Relaxed surfaces of CsAlMo2O8 (P-3m1)

Miller indices refer to the conventional cell with roughly a = 5.5 Å, c = 7.9 Å. A slab's termination, or an adsorbate's site, needn't be the most stable one. Unless it was free, the lattice is the bulk crystal's, which may come from another functional.

A (0001) slab (4 Al, 4 Cs, 8 Mo and 32 O atoms), relaxed in r2SCAN+rVV10:
48
Lattice="5.5681 0 0 0 9.6443 0 0 0 32.0731" pbc="T T F"
Cs 0 9.638 8.345
O 0 6.632 8.72
O 2.784 1.401 8.751
Mo 0 6.464 10.434
Mo 2.784 1.591 10.477
O 2.784 3.297 10.92
O 1.456 5.607 10.963
O 4.112 5.607 10.963
O 1.318 0.779 11.06
O 4.25 0.779 11.06
O 0 8.139 11.051
Al 2.784 4.835 12.025
Al 0 9.635 12.181
O 1.466 4.042 13.137
O 4.102 4.042 13.137
O 2.784 6.339 13.184
O 0 1.516 13.266
O 1.324 8.877 13.265
O 4.244 8.877 13.265
Mo 0 3.233 13.721
Mo 2.784 8.008 13.783
O 0 3.306 15.445
O 2.784 7.961 15.505
Cs 2.784 4.796 16.003
Cs 0 0.026 16.07
O 2.784 1.517 16.628
O 0 6.505 16.568
Mo 0 6.458 18.29
Mo 2.784 1.589 18.352
O 2.784 3.306 18.807
O 1.46 5.59 18.808
O 4.108 5.59 18.808
O 1.318 0.78 18.936
O 4.25 0.78 18.936
O 0 8.128 18.889
Al 2.784 4.831 19.893
Al 0 9.631 20.048
O 1.466 4.043 21.013
O 4.102 4.043 21.013
O 2.784 6.328 21.022
O 1.328 8.859 21.11
O 4.24 8.859 21.11
O 0 1.526 21.153
Mo 0 3.232 21.597
Mo 2.784 8.003 21.639
O 0 3.421 23.322
O 2.784 7.835 23.353
Cs 2.784 4.828 23.728

A (01-12) slab (4 Al, 4 Cs, 8 Mo and 32 O atoms), relaxed in r2SCAN+rVV10 with the first 20 atoms held:
48
Lattice="5.5681 0 0 0 12.4331 0 0 0 28.7128" pbc="T T F"
O 1.463 5.03 12.459
O 4.105 5.03 12.459
Mo 0 6.028 12.57
Al 2.784 3.741 12.835
Cs 0 9.957 12.835
Mo 0 1.453 13.099
O 1.463 2.452 13.21
O 4.105 2.452 13.21
O 0 6.995 14.058
O 2.784 10.856 14.277
O 0 0.365 14.436
O 2.784 4.227 14.655
O 1.321 8.77 15.502
O 4.247 8.77 15.502
Mo 2.784 9.768 15.614
Cs 2.784 1.265 15.878
Al 0 7.481 15.878
Mo 2.784 5.194 16.143
O 1.321 6.192 16.254
O 4.247 6.192 16.254
O 2.784 3.579 8.283
O 2.784 9.143 8.533
O 1.296 1.374 9.314
O 4.272 1.374 9.314
Mo 2.784 2.356 9.474
Cs 2.784 6.408 9.732
Al 0 0.148 9.839
Mo 2.784 10.274 9.825
O 1.286 11.285 9.781
O 4.282 11.285 9.781
O 2.784 3.209 11.038
O 0 7.098 11.217
O 2.784 9.341 11.296
O 0 0.458 11.624
O 2.784 10.764 17.089
O 0 1.881 17.417
O 2.784 4.124 17.496
O 0 8.013 17.675
Mo 0 0.947 18.888
Al 2.784 11.074 18.874
O 1.498 12.37 18.932
O 4.07 12.37 18.932
Cs 0 4.813 18.98
Mo 0 8.866 19.239
O 1.488 9.847 19.399
O 4.08 9.847 19.399
O 0 2.079 20.18
O 0 7.643 20.429

A (0001) slab (6 Al, 6 Cs, 12 Mo and 48 O atoms), relaxed in r2SCAN+rVV10 with the first 30 atoms held:
72
Lattice="5.5681 0 0 0 9.6443 0 0 0 39.9197" pbc="T T F"
O 0 3.215 15.486
O 2.784 8.037 15.486
Cs 0 0 16.037
Cs 2.784 4.822 16.037
O 2.784 1.607 16.588
O 0 6.43 16.588
Mo 2.784 1.607 18.311
Mo 0 6.43 18.311
O 1.321 0.763 18.855
O 4.247 0.763 18.855
O 2.784 3.297 18.855
O 1.463 5.585 18.855
O 4.105 5.585 18.855
O 0 8.119 18.855
Al 0 0 19.96
Al 2.784 4.822 19.96
O 0 1.525 21.065
O 1.463 4.059 21.065
O 4.105 4.059 21.065
O 2.784 6.348 21.065
O 1.321 8.882 21.065
O 4.247 8.882 21.065
Mo 0 3.215 21.609
Mo 2.784 8.037 21.609
O 0 3.215 23.332
O 2.784 8.037 23.332
Cs 0 0 23.883
Cs 2.784 4.822 23.883
O 2.784 1.607 24.434
O 0 6.43 24.434
Cs 0 9.615 8.336
O 2.784 1.454 8.737
O 0 6.57 8.737
Mo 2.784 1.604 10.466
Mo 0 6.444 10.454
O 1.318 0.776 11.028
O 4.25 0.776 11.028
O 2.784 3.294 10.964
O 1.455 5.604 11.011
O 4.113 5.604 11.011
O 0 8.139 11.019
Al 2.784 4.828 12.075
Al 0 9.636 12.146
O 0 1.513 13.238
O 1.465 4.039 13.193
O 4.103 4.039 13.193
O 2.784 6.332 13.227
O 1.323 8.872 13.224
O 4.245 8.872 13.224
Mo 0 3.211 13.759
Mo 2.784 8.022 13.764
Mo 2.784 1.611 26.161
Mo 0 6.444 26.155
O 1.319 0.783 26.727
O 4.249 0.783 26.727
O 2.784 3.309 26.682
O 1.461 5.594 26.696
O 4.107 5.594 26.696
O 0 8.134 26.693
Al 2.784 4.83 27.774
Al 0 9.639 27.845
O 1.466 4.047 28.892
O 4.102 4.047 28.892
O 2.784 6.328 28.901
O 1.329 8.862 28.909
O 4.24 8.862 28.909
O 0 1.528 28.956
Mo 0 3.218 29.454
Mo 2.784 8.022 29.466
O 0 3.368 31.183
O 2.784 7.896 31.183
Cs 2.784 4.851 31.583
